Relaxed point defects in Hf2V2C3 (C2/m)

Each is one defect in a periodic cell, named by the atoms that it adds and removes. Nearby atoms may have rearranged, and its site needn't be the most stable one. Unless it was free, the lattice is the bulk crystal's, which may come from another functional.

One interstitial Be atom (BeC30Hf20V20), relaxed in r2SCAN with the lattice free:
71
Lattice="3.7581 7.8917 5.0127 -3.7581 7.8917 -5.0127 -3.2289 0 10.0558" pbc="T T T"
V -2.702 7.89 -3.299
C -2.325 4.706 -1.3
C -2.325 7.919 -1.3
C -2.291 11.044 -1.31
Hf -3.922 6.313 -0.782
Hf -3.913 9.473 -0.788
C -0.002 3.156 -0.003
C -0.025 6.313 0.034
C -0.002 9.47 -0.003
Hf -1.476 4.729 0.802
Hf -1.476 7.897 0.802
Hf -1.458 11.045 0.788
C -3.088 6.313 1.312
C -3.08 9.474 1.31
V 1.059 3.151 1.714
V 1.057 6.313 1.713
V -4.315 7.894 1.72
V 1.059 9.475 1.714
V 1.056 12.627 1.713
V -2.672 3.151 3.298
V -2.67 6.313 3.299
V -2.672 9.475 3.298
V -2.67 12.627 3.299
C -3.916 4.735 3.698
C 1.474 6.313 3.7
C -3.916 7.891 3.698
C 1.467 9.474 3.703
C -3.908 11.05 3.71
Hf -0.138 4.729 4.211
Hf -5.506 6.313 4.248
Hf -0.138 7.897 4.211
Hf -5.521 9.47 4.234
Hf -0.155 11.045 4.225
C -1.611 3.156 5.016
C -1.589 6.313 4.978
C -6.98 7.893 5.034
C -1.611 9.47 5.016
C -1.621 12.624 5.021
Hf -3.089 4.712 5.774
Hf 2.308 6.313 5.794
Hf -3.089 7.914 5.774
Hf 2.3 9.473 5.8
Hf -3.079 11.047 5.822
C 0.711 4.706 6.313
C 0.711 7.919 6.313
C -4.693 9.468 6.345
C 0.678 11.044 6.322
C -4.693 6.313 6.352
V -0.545 3.149 6.732
V -0.455 6.313 6.674
V -0.545 9.476 6.732
V -0.557 12.623 6.733
Be -2.421 6.313 7.534
V -4.297 3.149 8.336
V 1.088 7.89 8.312
V -4.297 9.476 8.336
V -4.285 12.623 8.335
V -4.387 6.313 8.394
C -0.149 6.313 8.716
C -0.15 9.468 8.723
Hf -1.763 11.047 9.247
Hf -1.754 4.712 9.294
Hf -1.754 7.914 9.294
C 2.137 7.893 10.034
C -3.222 12.624 10.047
Hf 0.664 6.313 10.82
Hf 0.679 9.47 10.834
C -0.927 4.735 11.371
C -0.927 7.891 11.371
C -0.935 11.05 11.358
V -0.527 7.894 13.348
